Relaxed structures from a DFT study of F on C's site next to interstitial F in SiC (P63mc)

They can include metastable forms and reference structures, such as a clean host or a free molecule. Learned potentials proposed many of the starting structures, and made any amorphous part.

A periodic cell (C199F2Si200, charge +1, net moment 1 μB), relaxed in DD-r2SCAN (15.1% exact exchange):
401
Lattice="15.3472 0 0 -7.6736 13.2911 0 0 0 20.0951" pbc="T T T"
Si -1.527 2.667 0.01
Si 10.743 2.658 0.001
Si 0.002 5.32 -0.001
Si 6.138 5.317 -0.001
Si -1.531 7.972 -0.001
Si 1.536 7.974 -0.001
Si 0.004 10.631 -0.001
Si 3.068 10.629 -0.001
Si 4.6 13.28 0.01
F -6.99 12.896 1.289
C 3.142 0 1.87
C 6.155 0.004 1.879
C 9.182 0.007 1.882
C 12.189 0.007 1.89
C 1.51 2.622 1.879
C 4.594 2.659 1.883
C 7.663 2.664 1.883
C 10.721 2.671 1.886
C 13.762 2.732 1.89
C -0.004 5.322 1.885
C 3.066 5.314 1.883
C 6.133 5.32 1.883
C 9.198 5.323 1.883
C 12.259 5.336 1.882
C -1.533 7.972 1.884
C 1.535 7.974 1.884
C 4.604 7.979 1.883
C 7.668 7.983 1.883
C 10.748 7.959 1.879
C -6.103 10.57 1.87
C -3.055 10.625 1.881
C 0.004 10.632 1.884
C 3.063 10.633 1.885
C 6.158 10.673 1.879
F 14.602 0.43 2.467
Si 3.07 1.765 2.519
Si 6.135 1.775 2.513
Si 9.191 1.778 2.516
Si 12.239 1.795 2.521
Si 1.529 4.437 2.517
Si 4.601 4.432 2.513
Si 7.666 4.435 2.512
Si 10.729 4.443 2.516
Si -1.562 4.483 2.521
Si -3.071 7.092 2.514
Si 0.003 7.094 2.513
Si 3.067 7.09 2.514
Si 6.136 7.09 2.513
Si 9.204 7.09 2.513
Si -4.572 9.709 2.513
Si -1.524 9.741 2.512
Si 1.532 9.742 2.513
Si 4.595 9.749 2.517
Si 7.68 9.75 2.519
Si -5.879 12.255 2.528
Si -3.021 12.396 2.513
Si -0.004 12.405 2.514
Si 3.01 12.402 2.521
Si -0.068 2.059 2.652
Si 5.857 12.321 2.652
C 3.062 1.778 4.405
C 6.134 1.774 4.403
C 9.201 1.775 4.405
C 12.274 1.774 4.413
C -1.546 4.447 4.411
C 1.534 4.437 4.405
C 4.601 4.433 4.403
C 7.669 4.433 4.402
C 10.737 4.435 4.405
C -3.074 7.095 4.404
C -0.002 7.092 4.403
C 3.066 7.09 4.403
C 6.135 7.09 4.403
C 9.205 7.092 4.403
C -4.606 9.747 4.401
C -1.536 9.748 4.402
C 1.531 9.747 4.403
C 4.598 9.744 4.405
C 7.665 9.75 4.405
C -6.154 12.414 4.356
C -3.07 12.406 4.401
C -0.008 12.406 4.404
C 3.049 12.407 4.411
C -0.001 1.825 4.467
C 6.093 12.379 4.467
Si 3.074 0.011 5.023
Si 6.137 0.003 5.029
Si 9.193 0.004 5.033
Si 15.328 0.011 5.021
Si 4.604 2.663 5.026
Si 7.668 2.662 5.026
Si 10.732 2.665 5.031
Si -0.004 5.325 5.03
Si 3.07 5.323 5.027
Si 6.136 5.318 5.025
Si 9.202 5.319 5.026
Si 12.266 5.328 5.033
Si -1.537 7.977 5.026
Si 1.532 7.976 5.027
Si 4.599 7.971 5.027
Si 7.669 7.972 5.026
Si 10.739 7.975 5.029
Si -3.069 10.633 5.026
Si -0.003 10.634 5.026
Si 3.06 10.632 5.03
Si 9.201 10.624 5.023
Si 12.24 0.007 5.063
Si 1.548 2.683 5.061
Si 13.787 2.687 5.063
Si 6.124 10.609 5.061
C 3.062 0.001 6.901
C 6.135 0.002 6.909
C 9.201 0.003 6.914
C 12.264 0.005 6.93
C 15.343 0.002 6.901
C 1.538 2.666 6.928
C 4.601 2.661 6.909
C 7.669 2.661 6.909
C 10.737 2.662 6.913
C 13.801 2.667 6.93
C -0.003 5.319 6.912
C 3.067 5.319 6.91
C 6.135 5.319 6.908
C 9.204 5.319 6.909
C 12.271 5.321 6.914
C -1.537 7.977 6.909
C 1.532 7.976 6.909
C 4.601 7.976 6.91
C 7.67 7.976 6.909
C 10.739 7.977 6.909
C -6.143 10.639 6.901
C -3.072 10.634 6.907
C -0.003 10.634 6.909
C 3.065 10.634 6.912
C 6.134 10.626 6.928
Si 1.532 0.889 7.54
Si 4.601 0.889 7.536
Si 7.668 0.89 7.541
Si 13.805 0.89 7.545
Si 6.136 3.547 7.539
Si 9.202 3.548 7.54
Si -0.003 3.552 7.549
Si 3.073 3.551 7.548
Si -1.539 6.206 7.541
Si 1.533 6.205 7.54
Si 4.602 6.204 7.539
Si 7.67 6.203 7.539
Si 10.737 6.206 7.541
Si -3.072 8.862 7.538
Si -0.003 8.862 7.538
Si 3.066 8.861 7.54
Si 6.135 8.855 7.548
Si 9.205 8.862 7.536
Si -4.605 11.52 7.535
Si -1.537 11.52 7.538
Si 1.53 11.521 7.541
Si 4.596 11.518 7.549
Si 7.67 11.519 7.54
Si 10.73 0.893 7.551
Si 12.266 3.552 7.551
C 1.533 0.887 9.426
C 4.601 0.887 9.424
C 7.671 0.888 9.429
C 10.738 0.89 9.435
C 13.811 0.887 9.43
C -0.002 3.547 9.433
C 3.07 3.547 9.432
C 6.137 3.546 9.427
C 9.205 3.546 9.429
C 12.272 3.547 9.435
C -1.537 6.204 9.428
C 1.533 6.204 9.428
C 4.603 6.203 9.427
C 7.672 6.203 9.427
C 10.74 6.204 9.429
C -3.071 8.861 9.425
C -0.001 8.862 9.427
C 3.068 8.862 9.428
C 6.137 8.859 9.432
C 9.206 8.863 9.424
C -4.606 11.52 9.422
C -1.536 11.52 9.425
C 1.533 11.521 9.428
C 4.601 11.52 9.433
C 7.672 11.521 9.426
Si -0.001 0.001 10.048
Si 3.069 0 10.045
Si 6.137 0.001 10.046
Si 1.534 2.66 10.048
Si 4.604 2.659 10.048
Si 7.671 2.66 10.05
Si 3.069 5.319 10.05
Si 6.137 5.317 10.048
Si 9.206 5.318 10.05
Si -4.606 7.976 10.046
Si -1.536 7.976 10.048
Si 1.533 7.976 10.049
Si 4.602 7.974 10.05
Si 7.673 7.974 10.048
Si -6.14 10.633 10.045
Si -3.07 10.633 10.044
Si -0.002 10.633 10.048
Si 6.137 10.632 10.048
Si 9.204 0.001 10.052
Si 12.274 0.002 10.051
Si 10.738 2.661 10.054
Si 13.809 2.661 10.051
Si -3.072 5.319 10.052
Si -0.002 5.32 10.05
Si 3.066 10.633 10.05
C 0 0 11.93
C 3.071 -0.001 11.927
C 6.14 0 11.929
C 9.208 0 11.934
C 12.277 0.001 11.933
C -1.536 2.658 11.933
C 1.535 2.659 11.93
C 4.606 2.658 11.93
C 7.674 2.659 11.932
C 10.742 2.659 11.936
C -3.07 5.317 11.934
C -0.001 5.317 11.932
C 3.07 5.318 11.931
C 6.139 5.316 11.931
C 9.208 5.316 11.932
C -4.604 7.973 11.929
C -1.535 7.975 11.931
C 1.534 7.975 11.932
C 4.603 7.974 11.931
C 7.674 7.973 11.93
C -6.138 10.632 11.927
C -3.068 10.632 11.926
C 0 10.633 11.931
C 3.068 10.633 11.932
C 6.139 10.632 11.93
Si 0 1.773 12.555
Si 3.072 1.772 12.554
Si 6.14 1.772 12.558
Si 9.208 1.772 12.562
Si 12.277 1.773 12.561
Si -1.535 4.43 12.56
Si 1.535 4.433 12.555
Si 4.605 4.431 12.558
Si 7.673 4.43 12.56
Si 10.743 4.431 12.562
Si -3.068 7.088 12.559
Si 0 7.089 12.56
Si 3.069 7.089 12.56
Si 6.139 7.088 12.558
Si 9.209 7.088 12.558
Si -4.601 9.745 12.552
Si -1.533 9.746 12.557
Si 1.534 9.746 12.56
Si 4.602 9.745 12.555
Si 7.674 9.745 12.554
Si -6.137 12.404 12.552
Si -3.066 12.403 12.552
Si 0.001 12.404 12.559
Si 3.069 12.405 12.56
Si 6.138 12.405 12.555
C 0.002 1.772 14.446
C 3.073 1.772 14.443
C 6.141 1.771 14.448
C 1.537 4.434 14.443
C 4.606 4.43 14.448
C 7.675 4.43 14.45
C -3.066 7.086 14.448
C 0.002 7.088 14.45
C 3.07 7.088 14.45
C 6.14 7.087 14.448
C 9.21 7.087 14.448
C -4.597 9.742 14.44
C -1.531 9.744 14.448
C 1.536 9.746 14.45
C 4.602 9.743 14.443
C 7.676 9.744 14.443
C -6.134 12.402 14.442
C -3.061 12.401 14.44
C 0.004 12.403 14.448
C 6.14 12.403 14.446
C 9.21 1.772 14.451
C 12.28 1.771 14.452
C -1.533 4.428 14.452
C 10.744 4.429 14.451
C 3.073 12.404 14.452
Si -6.13 10.625 15.05
Si -4.593 13.287 15.05
Si 9.211 -0.001 15.069
Si 12.281 -0.001 15.067
Si -1.532 2.656 15.067
Si 1.539 2.665 15.052
Si 4.607 2.659 15.065
Si 7.675 2.658 15.069
Si 10.744 2.658 15.071
Si -3.068 5.314 15.069
Si 0.002 5.316 15.068
Si 3.072 5.317 15.067
Si 6.14 5.316 15.069
Si 9.209 5.315 15.069
Si -4.6 7.971 15.064
Si -1.532 7.973 15.069
Si 1.536 7.974 15.07
Si 4.605 7.973 15.067
Si 7.675 7.972 15.065
Si -3.064 10.63 15.063
Si 0.003 10.631 15.069
Si 3.071 10.631 15.068
Si 6.135 10.626 15.052
Si -7.67 13.289 15.053
Si -1.529 13.289 15.064
C 1.54 2.669 16.932
C -4.597 7.968 16.949
C -6.124 10.619 16.931
C -3.063 10.629 16.949
C 6.132 10.623 16.932
C -7.662 13.284 16.948
C -4.584 13.285 16.931
C -1.525 13.288 16.949
C 9.214 -0.001 16.955
C -1.53 2.653 16.96
C 4.607 2.659 16.951
C 7.676 2.658 16.954
C 10.746 2.657 16.956
C -3.065 5.312 16.955
C 0.003 5.315 16.954
C 3.072 5.317 16.954
C 6.14 5.316 16.954
C 9.209 5.315 16.954
C -1.531 7.972 16.954
C 1.537 7.973 16.955
C 4.605 7.973 16.954
C 7.675 7.972 16.951
C 0.004 10.631 16.954
C 3.072 10.631 16.954
C 4.611 13.29 16.96
Si 1.572 0.901 17.519
Si 7.679 11.479 17.519
Si 4.62 0.887 17.569
Si 7.68 0.887 17.579
Si 10.745 0.886 17.584
Si 13.816 0.884 17.57
Si 0.005 3.545 17.577
Si 3.074 3.547 17.577
Si 6.141 3.545 17.581
Si 9.209 3.544 17.582
Si 12.279 3.542 17.584
Si -1.532 6.2 17.582
Si 1.537 6.202 17.582
Si 4.606 6.202 17.582
Si 7.674 6.2 17.581
Si 10.746 6.197 17.579
Si 9.215 8.847 17.569
Si -3.065 8.856 17.579
Si 0.003 8.859 17.582
Si 3.071 8.859 17.582
Si 6.139 8.855 17.577
Si -4.596 11.514 17.566
Si -1.529 11.517 17.579
Si 1.538 11.518 17.582
Si 4.606 11.514 17.577
C 1.587 0.902 19.395
C 7.686 11.466 19.394
C 4.626 0.889 19.461
C 7.682 0.889 19.469
C 10.754 0.886 19.475
C 13.848 0.865 19.513
C 0.003 3.542 19.472
C 3.067 3.542 19.475
C 6.138 3.545 19.473
C 9.209 3.544 19.473
C 12.283 3.535 19.475
C -1.533 6.199 19.473
C 1.536 6.202 19.473
C 4.604 6.203 19.473
C 7.672 6.203 19.473
C 10.745 6.194 19.469
C 9.217 8.841 19.461
C -3.066 8.856 19.471
C 0.002 8.859 19.474
C 3.071 8.86 19.473
C 6.139 8.863 19.475
C -4.598 11.515 19.464
C -1.529 11.518 19.471
C 1.539 11.52 19.473
C 4.608 11.518 19.472
Si -7.592 13.244 19.772
Si 3.109 0.001 20.066
Si 6.154 -0.001 20.089
Si 9.21 0 20.093
Si 1.533 2.654 20.077
Si 4.605 2.658 20.093
Si 7.673 2.66 20.093
Si -3.069 5.315 20.093
Si 3.069 5.317 20.093
Si 9.206 5.316 20.093
Si -4.596 7.962 20.089
Si 4.603 7.975 20.093
Si 7.674 7.974 20.093
Si -6.12 10.598 20.066
Si -3.058 10.626 20.09
Si 6.142 10.636 20.077

A periodic cell (C199F2Si200), relaxed in DD-r2SCAN (15.1% exact exchange):
401
Lattice="15.3472 0 0 -7.6736 13.2911 0 0 0 20.0951" pbc="T T T"
Si 7.673 2.657 0
Si -3.069 5.314 -0.001
Si 0 5.315 0
Si 3.069 5.314 -0.001
Si 6.139 5.314 -0.001
Si 9.208 5.314 -0.001
Si -1.534 7.974 0
Si 1.534 7.974 0
Si 0 10.632 -0.001
C 3.082 0.002 1.859
C 6.14 -0.001 1.881
C 9.206 -0.001 1.881
C 12.265 0.002 1.859
C 1.534 2.653 1.884
C 4.604 2.656 1.882
C 7.673 2.657 1.883
C 10.743 2.656 1.882
C 13.813 2.653 1.884
C -3.068 5.312 1.882
C 0 5.314 1.884
C 3.068 5.312 1.882
C 6.138 5.313 1.883
C 9.208 5.313 1.883
C -1.534 7.973 1.883
C 1.534 7.973 1.883
C 4.602 7.967 1.878
C 7.673 7.97 1.879
C 10.745 7.967 1.878
C -3.068 10.631 1.88
C 0 10.632 1.883
C 3.067 10.631 1.88
C 6.135 10.615 1.859
C 9.212 10.615 1.859
C 7.673 13.281 1.865
Si 0 1.769 2.499
Si 3.071 1.769 2.509
Si 6.139 1.77 2.513
Si 9.208 1.77 2.513
Si 12.275 1.769 2.509
Si -1.534 4.428 2.514
Si 1.534 4.428 2.514
Si 4.603 4.428 2.512
Si 7.673 4.428 2.513
Si 10.744 4.428 2.512
Si -3.067 7.085 2.51
Si 0 7.087 2.513
Si 3.066 7.084 2.51
Si 6.137 7.085 2.51
Si 9.209 7.085 2.51
Si -4.598 9.737 2.502
Si -1.534 9.746 2.513
Si 1.533 9.746 2.513
Si 4.597 9.737 2.502
Si 7.673 9.742 2.501
Si -6.111 12.386 2.451
Si -3.066 12.404 2.509
Si 0 12.404 2.513
Si 3.065 12.404 2.509
Si 6.111 12.386 2.451
C -6.101 12.375 4.318
C 6.1 12.375 4.318
C 0 1.738 4.426
C 3.068 1.769 4.402
C 6.139 1.772 4.402
C 9.208 1.772 4.402
C 12.279 1.769 4.402
C -1.532 4.423 4.402
C 1.531 4.423 4.402
C 4.602 4.428 4.401
C 7.673 4.429 4.402
C 10.745 4.428 4.401
C -3.065 7.084 4.398
C 0 7.087 4.403
C 3.064 7.084 4.398
C 6.137 7.086 4.4
C 9.209 7.086 4.4
C -4.593 9.733 4.391
C -1.535 9.749 4.403
C 1.534 9.749 4.403
C 4.592 9.732 4.391
C 7.673 9.747 4.397
C -3.069 12.407 4.402
C 0 12.406 4.402
C 3.069 12.407 4.402
Si 7.673 13.208 4.714
Si 6.139 0.002 5.025
Si 9.207 0.002 5.025
Si 1.539 2.655 5.036
Si 4.607 2.657 5.024
Si 7.673 2.657 5.025
Si 10.74 2.657 5.024
Si 13.808 2.655 5.036
Si -3.069 5.315 5.024
Si 0 5.313 5.027
Si 3.068 5.315 5.024
Si 6.138 5.314 5.024
Si 9.209 5.314 5.024
Si -4.6 7.965 5.022
Si -1.533 7.977 5.023
Si 1.533 7.977 5.023
Si 4.599 7.965 5.022
Si 7.673 7.969 5.021
Si -6.116 10.613 5.003
Si -3.072 10.636 5.025
Si 0 10.634 5.024
Si 3.071 10.636 5.025
Si 6.115 10.613 5.003
Si -4.61 13.286 5.011
Si 4.609 13.286 5.011
F 7.673 12.521 6.293
C 3.046 0.002 6.901
C 6.139 0.004 6.909
C 9.208 0.004 6.909
C 12.301 0.002 6.901
C -1.574 2.733 6.91
C 1.573 2.733 6.91
C 4.61 2.665 6.908
C 7.673 2.659 6.908
C 10.736 2.665 6.908
C -3.079 5.339 6.908
C 0 5.339 6.909
C 3.078 5.339 6.908
C 6.138 5.315 6.908
C 9.209 5.315 6.908
C -4.596 7.965 6.906
C -1.535 7.984 6.907
C 1.535 7.984 6.907
C 4.595 7.965 6.906
C 7.673 7.961 6.905
C -6.103 10.581 6.896
C -3.07 10.641 6.908
C 0 10.639 6.908
C 3.069 10.641 6.908
C 6.102 10.581 6.896
F 0 0.863 7.504
Si 4.6 0.894 7.539
Si 7.673 0.886 7.535
Si 10.746 0.894 7.539
Si 6.144 3.544 7.534
Si 9.202 3.544 7.534
Si 0 3.578 7.532
Si 3.097 3.58 7.543
Si 12.249 3.58 7.543
Si -1.539 6.216 7.537
Si 1.539 6.216 7.537
Si 4.605 6.207 7.535
Si 7.673 6.194 7.533
Si 10.742 6.207 7.535
Si 6.13 8.83 7.538
Si 9.216 8.83 7.538
Si -3.069 8.866 7.535
Si 0 8.869 7.534
Si 3.069 8.866 7.535
Si -4.61 11.52 7.532
Si -1.534 11.524 7.536
Si 1.533 11.524 7.536
Si 4.609 11.52 7.532
Si 7.673 11.22 7.578
Si 1.761 1.077 7.67
Si 13.586 1.077 7.67
C 4.611 0.887 9.429
C 7.673 0.889 9.427
C 10.736 0.887 9.429
C 0 3.543 9.431
C 6.14 3.547 9.426
C 9.206 3.547 9.426
C 3.077 3.56 9.435
C 12.27 3.56 9.435
C -1.536 6.207 9.429
C 1.535 6.207 9.429
C 4.607 6.208 9.428
C 7.673 6.204 9.425
C 10.74 6.208 9.428
C -3.07 8.864 9.427
C 0 8.864 9.426
C 3.07 8.864 9.427
C 6.136 8.86 9.428
C 9.21 8.86 9.428
C -4.604 11.526 9.427
C -1.534 11.522 9.427
C 1.534 11.522 9.427
C 4.603 11.526 9.427
C 7.673 11.525 9.407
C 1.581 0.907 9.491
C 13.766 0.906 9.491
Si 0 0.017 10.046
Si 6.144 0.002 10.049
Si 9.202 0.002 10.049
Si 7.673 2.66 10.048
Si 0 5.322 10.049
Si 6.139 5.319 10.047
Si 9.207 5.319 10.047
Si -1.534 7.979 10.048
Si 1.534 7.979 10.048
Si 7.673 7.976 10.048
Si -3.067 10.635 10.046
Si 0 10.635 10.047
Si 3.067 10.635 10.046
Si 3.096 -0.001 10.081
Si 12.251 -0.001 10.081
Si -1.547 2.685 10.08
Si 1.547 2.685 10.08
Si 4.607 2.663 10.05
Si 10.739 2.663 10.05
Si -3.073 5.328 10.054
Si 3.073 5.328 10.054
Si -4.603 7.977 10.051
Si 4.602 7.977 10.051
Si -6.129 10.632 10.051
Si 6.128 10.632 10.051
C 0 0.003 11.932
C 6.14 0.002 11.935
C 9.207 0.002 11.935
C 4.605 2.661 11.935
C 7.673 2.66 11.933
C 10.741 2.661 11.935
C -3.07 5.323 11.938
C 0 5.321 11.935
C 3.07 5.323 11.938
C 6.139 5.319 11.932
C 9.208 5.319 11.932
C -4.604 7.978 11.934
C -1.535 7.978 11.933
C 1.534 7.978 11.933
C 4.603 7.978 11.934
C 7.673 7.977 11.931
C -6.139 10.637 11.932
C -3.069 10.635 11.932
C 0 10.635 11.932
C 3.068 10.636 11.932
C 6.138 10.637 11.932
C 3.079 -0.001 11.953
C 12.268 -0.001 11.953
C -1.536 2.671 11.953
C 1.536 2.671 11.953
Si 0 1.779 12.568
Si 3.073 1.776 12.569
Si 6.14 1.774 12.562
Si 9.207 1.774 12.562
Si 12.274 1.776 12.569
Si -1.535 4.441 12.572
Si 1.535 4.441 12.572
Si 4.605 4.434 12.562
Si 7.673 4.432 12.56
Si 10.742 4.434 12.562
Si -3.07 7.093 12.564
Si 0 7.093 12.561
Si 3.069 7.093 12.564
Si 6.138 7.09 12.56
Si 9.208 7.09 12.56
Si -4.603 9.749 12.561
Si -1.534 9.749 12.56
Si 1.534 9.749 12.56
Si 4.602 9.749 12.561
Si 7.673 9.748 12.558
Si -6.137 12.408 12.565
Si -3.063 12.404 12.57
Si 0 12.407 12.562
Si 3.062 12.404 12.57
Si 6.137 12.408 12.565
C 6.138 7.09 14.449
C 9.208 7.09 14.449
C -4.604 9.748 14.45
C 4.603 9.748 14.45
C 7.673 9.748 14.448
C 0 1.774 14.454
C 3.07 1.775 14.456
C 6.139 1.773 14.452
C 9.208 1.773 14.452
C 12.276 1.775 14.456
C -1.535 4.436 14.458
C 1.534 4.436 14.458
C 4.604 4.433 14.452
C 7.673 4.432 14.45
C 10.743 4.433 14.452
C -3.069 7.091 14.452
C 0 7.091 14.452
C 3.068 7.091 14.452
C -1.534 9.748 14.45
C 1.534 9.748 14.45
C -6.139 12.406 14.452
C -3.066 12.405 14.456
C 0 12.405 14.451
C 3.066 12.405 14.456
C 6.138 12.406 14.452
Si 0 0.001 15.071
Si 3.071 0 15.072
Si 6.141 0.001 15.073
Si 9.206 0.001 15.073
Si 12.276 0 15.072
Si -1.535 2.662 15.073
Si 1.535 2.662 15.073
Si 4.605 2.661 15.073
Si 7.673 2.66 15.072
Si 10.741 2.661 15.073
Si -3.07 5.32 15.074
Si 0 5.321 15.077
Si 3.07 5.32 15.074
Si 6.139 5.318 15.071
Si 9.208 5.318 15.071
Si -4.604 7.976 15.07
Si -1.535 7.976 15.072
Si 1.534 7.976 15.072
Si 4.603 7.976 15.07
Si 7.673 7.975 15.068
Si -6.139 10.633 15.069
Si -3.068 10.633 15.072
Si 0 10.634 15.071
Si 3.068 10.633 15.072
Si 6.138 10.633 15.069
C 0 0 16.953
C 3.07 0 16.954
C 6.14 0 16.955
C 9.206 0 16.955
C 12.276 0 16.954
C -1.535 2.659 16.956
C 1.534 2.659 16.956
C 4.604 2.66 16.955
C 7.673 2.659 16.955
C 10.742 2.66 16.955
C -3.07 5.317 16.957
C 0 5.317 16.959
C 3.069 5.317 16.957
C 6.139 5.316 16.954
C 9.208 5.316 16.954
C -4.603 7.973 16.953
C -1.535 7.975 16.956
C 1.534 7.975 16.956
C 4.603 7.973 16.953
C 7.673 7.973 16.95
C -6.139 10.631 16.951
C -3.069 10.632 16.954
C 0 10.633 16.955
C 3.068 10.632 16.954
C 6.138 10.631 16.951
Si 1.536 0.887 17.578
Si 4.606 0.887 17.58
Si 7.673 0.887 17.584
Si 10.74 0.887 17.58
Si 13.811 0.887 17.578
Si 0 3.545 17.584
Si 3.069 3.544 17.584
Si 6.139 3.545 17.584
Si 9.207 3.545 17.584
Si 12.277 3.544 17.584
Si -1.535 6.203 17.585
Si 1.535 6.203 17.585
Si 4.604 6.202 17.583
Si 7.673 6.201 17.582
Si 10.742 6.202 17.583
Si -3.069 8.86 17.583
Si 0 8.861 17.584
Si 3.069 8.86 17.583
Si 6.138 8.857 17.577
Si 9.208 8.857 17.577
Si -4.603 11.518 17.578
Si -1.534 11.519 17.583
Si 1.534 11.519 17.583
Si 4.603 11.518 17.578
Si 7.673 11.517 17.576
C 1.536 0.885 19.466
C 4.609 0.887 19.466
C 7.673 0.886 19.473
C 10.738 0.887 19.466
C 13.81 0.885 19.466
C 0 3.543 19.474
C 3.069 3.542 19.474
C 6.139 3.543 19.473
C 9.208 3.543 19.473
C 12.278 3.542 19.474
C -1.535 6.201 19.475
C 1.534 6.201 19.475
C 4.604 6.199 19.472
C 7.673 6.199 19.472
C 10.743 6.199 19.472
C -3.069 8.859 19.472
C 0 8.86 19.473
C 3.069 8.859 19.472
C 6.138 8.853 19.464
C 9.209 8.853 19.464
C -4.603 11.516 19.466
C -1.534 11.518 19.472
C 1.534 11.518 19.472
C 4.603 11.516 19.466
C 7.673 11.513 19.463
Si 3.077 0.001 20.078
Si 6.14 -0.001 20.093
Si 9.207 -0.001 20.093
Si 12.27 0.001 20.078
Si 1.535 2.656 20.091
Si 4.605 2.657 20.093
Si 10.742 2.657 20.093
Si 13.812 2.656 20.091
Si 4.603 7.97 20.09
Si 7.673 7.97 20.089
Si 10.744 7.97 20.09
Si -3.068 10.631 20.091
Si 3.068 10.631 20.091
Si 6.137 10.623 20.076
Si 9.209 10.623 20.076
Si 7.673 13.289 20.073
